Relaxed crystal structures

AlGeO(BO3) (Pnma), relaxed in r2SCAN:
{"group": "Pnma", "cell": {"a": 7.266, "b": 5.521, "c": 7.63}, "sites": [["Al", "4a", 0, 0, 0], ["Ge", "4c", 0.1245, 0.25, 0.372], ["B", "4c", 0.2145, 0.75, 0.2804], ["O", "4c", 0.881, 0.25, 0.104], ["O", "4c", 0.1605, 0.25, 0.9145], ["O", "8d", 0.1495, 0.9663, 0.211]]}

NaScGeO4 (Pnma), relaxed in r2SCAN:
{"group": "Pnma", "cell": {"a": 11.26, "b": 6.578, "c": 5.018}, "sites": [["Sc", "4a", 0, 0, 0], ["Na", "4c", 0.2224, 0.25, 0.5121], ["Ge", "4c", 0.4156, 0.25, 0.0797], ["O", "4c", 0.056, 0.25, 0.2361], ["O", "4c", 0.4265, 0.25, 0.7324], ["O", "8d", 0.1416, 0.531, 0.7296]]}

NaRhGeO4 (Pnma), relaxed in r2SCAN:
{"group": "Pnma", "cell": {"a": 11.349, "b": 5.888, "c": 5.158}, "sites": [["Rh", "4a", 0, 0, 0], ["Na", "4c", 0.2618, 0.25, 0.3962], ["Ge", "4c", 0.496, 0.25, -0.0008], ["O", "4c", 0.0855, 0.25, 0.1942], ["O", "4c", 0.4121, 0.25, 0.6895], ["O", "8d", 0.0903, 0.4998, 0.6537]]}

AgRhGeO4 (Pnma), relaxed in r2SCAN:
{"group": "Pnma", "cell": {"a": 11.663, "b": 5.888, "c": 5.173}, "sites": [["Rh", "4a", 0, 0, 0], ["Ag", "4c", 0.2548, 0.25, 0.4128], ["Ge", "4c", 0.4943, 0.25, -0.0006], ["O", "4c", 0.084, 0.25, 0.195], ["O", "4c", 0.4131, 0.25, 0.6855], ["O", "8d", 0.0859, 0.4981, 0.6538]]}

KRhGeO4 (Pnma), relaxed in r2SCAN:
{"group": "Pnma", "cell": {"a": 12.713, "b": 5.914, "c": 5.184}, "sites": [["Rh", "4a", 0, 0, 0], ["K", "4c", 0.2603, 0.25, 0.3979], ["Ge", "4c", 0.4982, 0.25, 0.0004], ["O", "4c", 0.076, 0.25, 0.1914], ["O", "4c", 0.4228, 0.25, 0.6927], ["O", "8d", 0.0802, 0.4995, 0.6535]]}

ZnBeGeO4 (Pnma), relaxed in r2SCAN:
{"group": "Pnma", "cell": {"a": 9.937, "b": 5.783, "c": 4.538}, "sites": [["Ge", "4a", 0, 0, 0], ["Zn", "4c", 0.222, 0.25, 0.5257], ["Be", "4c", 0.4096, 0.25, 0.0815], ["O", "4c", 0.0646, 0.25, 0.2319], ["O", "4c", 0.4211, 0.25, 0.7332], ["O", "8d", 0.1481, 0.5231, 0.7513]]}
